Relaxed crystal structures

Rb2AgRuBr6 (P-3m1), relaxed in r2SCAN:
{"group": "P-3m1", "cell": {"a": 7.409, "c": 6.894}, "sites": [["Rb", "2d", "1/3", "2/3", 0.3028], ["Ag", "1a", 0, 0, 0], ["Ru", "1b", 0, 0, 0.5], ["Br", "6i", 0.1608, 0.8392, 0.7145]]}

RbCu2Br3 (Cmcm), relaxed in r2SCAN:
{"group": "Cmcm", "cell": {"a": 10.179, "b": 12.917, "c": 5.199}, "sites": [["Rb", "4c", 0, 0.7037, 0.25], ["Cu", "8e", 0.1721, 0, 0], ["Br", "4c", 0, 0.1067, 0.25], ["Br", "8g", 0.2895, 0.8722, 0.25]]}

RbK3Br4 (Pm-3m), relaxed in r2SCAN:
{"group": "Pm-3m", "cell": {"a": 6.701}, "sites": [["Rb", "1a", 0, 0, 0], ["K", "3c", 0, 0.5, 0.5], ["Br", "1b", 0.5, 0.5, 0.5], ["Br", "3d", 0.5, 0, 0]]}

RbLi3Br4 (Pmn21), relaxed in r2SCAN:
{"group": "Pmn2_1", "cell": {"a": 9.605, "b": 6.986, "c": 7.126}, "sites": [["Rb", "2a", 0, 0.7604, 0], ["Li", "2a", 0.5, 0.7925, 0.0031], ["Li", "4b", 0.2534, 0.3199, -0.0132], ["Br", "4b", 0.3029, 0.6336, 0.8276], ["Br", "2a", 0, 0.2416, 0.8581], ["Br", "2a", 0.5, 0.1537, 0.9697]]}

Rb2ZrBr6 (Fm-3m), relaxed in r2SCAN:
{"group": "Fm-3m", "cell": {"a": 10.773}, "sites": [["Rb", "8c", 0.25, 0.25, 0.25], ["Zr", "4a", 0, 0, 0], ["Br", "24e", 0.2444, 0, 0]]}

RbZr4Br5 (P21/m), relaxed in r2SCAN:
{"group": "P2_1/m", "cell": {"a": 6.181, "b": 6.99, "c": 14.105, "beta": 93.43}, "sites": [["Rb", "2e", 0.2437, 0.25, 0.4529], ["Zr", "2e", 0.1549, 0.25, 0.9171], ["Zr", "2e", 0.8461, 0.25, 0.0827], ["Zr", "4f", 0.3458, 0.5002, 0.083], ["Br", "2e", 0.466, 0.25, 0.7836], ["Br", "2e", 0.5341, 0.25, 0.2175], ["Br", "2e", 0.7554, 0.25, 0.5384], ["Br", "4f", 0.0333, 0.0001, 0.2168]]}

RbSrBr3 (Pnma), relaxed in r2SCAN:
{"group": "Pnma", "cell": {"a": 8.45, "b": 11.526, "c": 7.962}, "sites": [["Rb", "4c", 0.0764, 0.25, 0.9729], ["Sr", "4b", 0, 0, 0.5], ["Br", "4c", 0.4652, 0.25, 0.1111], ["Br", "8d", 0.302, 0.0568, 0.6921]]}

RbSrBr3 (R3c), relaxed in r2SCAN:
{"group": "R3c", "cell": {"a": 8.266, "c": 20.467}, "sites": [["Rb", "6a", 0, 0, 0.2786], ["Sr", "6a", 0, 0, 0.0006], ["Br", "18b", 0.4138, 0.0137, 0.2427]]}

CsRbSr2Br6 (Immm), relaxed in r2SCAN:
{"group": "Immm", "cell": {"a": 11.608, "b": 11.598, "c": 12.013}, "sites": [["Cs", "2a", 0, 0, 0], ["Cs", "2b", 0, 0.5, 0.5], ["Rb", "2c", 0.5, 0.5, 0], ["Rb", "2d", 0.5, 0, 0.5], ["Sr", "8k", 0.25, 0.25, 0.25], ["Br", "8l", 0, 0.318, 0.2276], ["Br", "8m", 0.1795, 0, 0.2658], ["Br", "8n", 0.2691, 0.2295, 0]]}

RbLiZnBr4 (I-4), relaxed in r2SCAN:
{"group": "I-4", "cell": {"a": 7.297, "c": 8.742}, "sites": [["Zn", "2a", 0, 0, 0], ["Rb", "2b", 0, 0, 0.5], ["Li", "2c", 0, 0.5, 0.25], ["Br", "8g", 0.172, 0.211, 0.1578]]}

RbLiZnBr4 (I-4), relaxed in r2SCAN:
{"group": "I-4", "cell": {"a": 7.397, "c": 9.365}, "sites": [["Zn", "2a", 0, 0, 0], ["Rb", "2d", 0, 0.5, 0.75], ["Li", "2c", 0, 0.5, 0.25], ["Br", "8g", 0.155, 0.2499, 0.1146]]}

CsRbSr2Br6 (R32), relaxed in r2SCAN:
{"group": "R32", "cell": {"a": 8.417, "c": 19.915}, "sites": [["Rb", "3a", 0, 0, 0], ["Cs", "3b", 0, 0, 0.5], ["Sr", "6c", 0, 0, 0.2507], ["Br", "9d", 0.4133, 0, 0], ["Br", "9e", 0.571, 0, 0.5]]}

RbSrBr3 (R-3c), relaxed in r2SCAN:
{"group": "R-3c", "cell": {"a": 8.366, "c": 19.754}, "sites": [["Rb", "6a", 0, 0, 0.25], ["Sr", "6b", 0, 0, 0], ["Br", "18e", 0.4098, 0, 0.25]]}

RbAgZnBr4 (I-4), relaxed in r2SCAN:
{"group": "I-4", "cell": {"a": 7.672, "c": 9.136}, "sites": [["Zn", "2a", 0, 0, 0], ["Rb", "2d", 0, 0.5, 0.75], ["Ag", "2c", 0, 0.5, 0.25], ["Br", "8g", 0.1634, 0.2358, 0.1125]]}

CsRbBa2Br6 (Immm), relaxed in r2SCAN:
{"group": "Immm", "cell": {"a": 12.192, "b": 12.116, "c": 12.358}, "sites": [["Cs", "2a", 0, 0, 0], ["Cs", "2b", 0, 0.5, 0.5], ["Rb", "2c", 0.5, 0.5, 0], ["Rb", "2d", 0.5, 0, 0.5], ["Ba", "8k", 0.25, 0.25, 0.25], ["Br", "8l", 0, 0.3252, 0.225], ["Br", "8m", 0.1774, 0, 0.2913], ["Br", "8n", 0.2574, 0.1886, 0]]}
